Relaxed structures: In0.25Al0.75N/AlN on GaN(0001)

Each layer is strained to the substrate's lattice, and an alloy is one quasirandom cell.

A superlattice of the two layers (Al41In7N48), relaxed in r2SCAN:
96
Lattice="6.364 0 0 -3.182 5.5114 0 0 0 30.2894" pbc="T T T"
N 0.023 1.708 0.609
N -1.69 4.679 0.607
N 1.71 4.664 0.648
N 3.181 1.836 0.718
Al 4.814 0.93 1.236
Al 3.211 3.705 1.228
Al 1.567 0.906 1.28
In -0.011 3.668 1.328
N 4.938 1.018 3.111
N 3.348 3.771 3.095
N 1.474 0.857 3.223
N -0.104 3.616 3.469
Al 0.011 1.824 3.938
In 3.203 1.856 3.876
Al -1.603 4.613 3.922
In 1.657 4.628 3.94
N -0.002 1.827 5.901
N -1.618 4.605 5.859
N 3.191 1.861 6.02
N 1.613 4.603 6.071
Al 1.606 0.912 6.48
Al 4.762 0.929 6.543
Al -0.018 3.699 6.466
Al 3.199 3.685 6.565
N 1.725 0.855 8.351
N 4.65 0.874 8.408
N -0.011 3.833 8.37
N 3.193 3.675 8.469
In 0.021 1.847 9.023
Al 3.177 1.829 9.04
Al -1.59 4.623 9.003
Al 1.591 4.617 8.993
N -1.698 4.688 10.885
N 1.7 4.67 10.907
N 3.171 1.833 10.998
N 0.016 1.717 11.117
Al 3.199 3.704 11.513
Al 1.581 0.897 11.63
Al 4.784 0.918 11.579
In -0.017 3.716 11.673
N 3.335 3.753 13.404
N 4.897 0.981 13.455
N 1.481 0.829 13.562
N -0.118 3.599 13.806
Al -0.005 1.794 14.237
In 3.187 1.846 14.235
Al -1.616 4.592 14.259
In 1.646 4.598 14.287
N -0.019 1.796 16.188
N -1.632 4.582 16.198
N 3.171 1.826 16.387
N 1.586 4.58 16.42
Al 1.559 0.894 16.83
Al -0.038 3.642 16.794
Al 4.775 0.913 16.88
Al 3.183 3.666 16.891
N 1.568 0.899 18.725
N -0.029 3.65 18.704
N 4.771 0.915 18.759
N 3.183 3.664 18.766
Al -0.01 1.828 19.301
Al 3.168 1.822 19.286
Al -1.598 4.579 19.302
Al 1.573 4.577 19.27
N -0.004 1.83 21.183
N 3.17 1.824 21.177
N -1.594 4.585 21.184
N 1.577 4.58 21.167
Al 1.584 0.909 21.737
Al 4.765 0.906 21.724
Al -0.005 3.666 21.737
Al 3.172 3.665 21.723
N 1.586 0.912 23.623
N 4.77 0.91 23.614
N -0.003 3.669 23.622
N 3.177 3.67 23.613
Al -0.005 1.832 24.172
Al 3.181 1.833 24.162
Al -1.595 4.585 24.173
Al 1.588 4.587 24.174
N 3.185 1.836 26.045
N -0.002 1.836 26.061
N -1.59 4.588 26.063
N 1.592 4.591 26.063
Al 1.599 0.921 26.599
Al 4.768 0.919 26.611
Al 0.003 3.672 26.622
Al 3.182 3.666 26.613
N 1.608 0.927 28.477
N 4.767 0.925 28.498
N 0.008 3.677 28.52
N 3.186 3.665 28.499
Al 0.013 1.821 29.034
Al -1.597 4.611 29.032
Al 3.181 1.835 29.082
Al 1.61 4.603 29.055
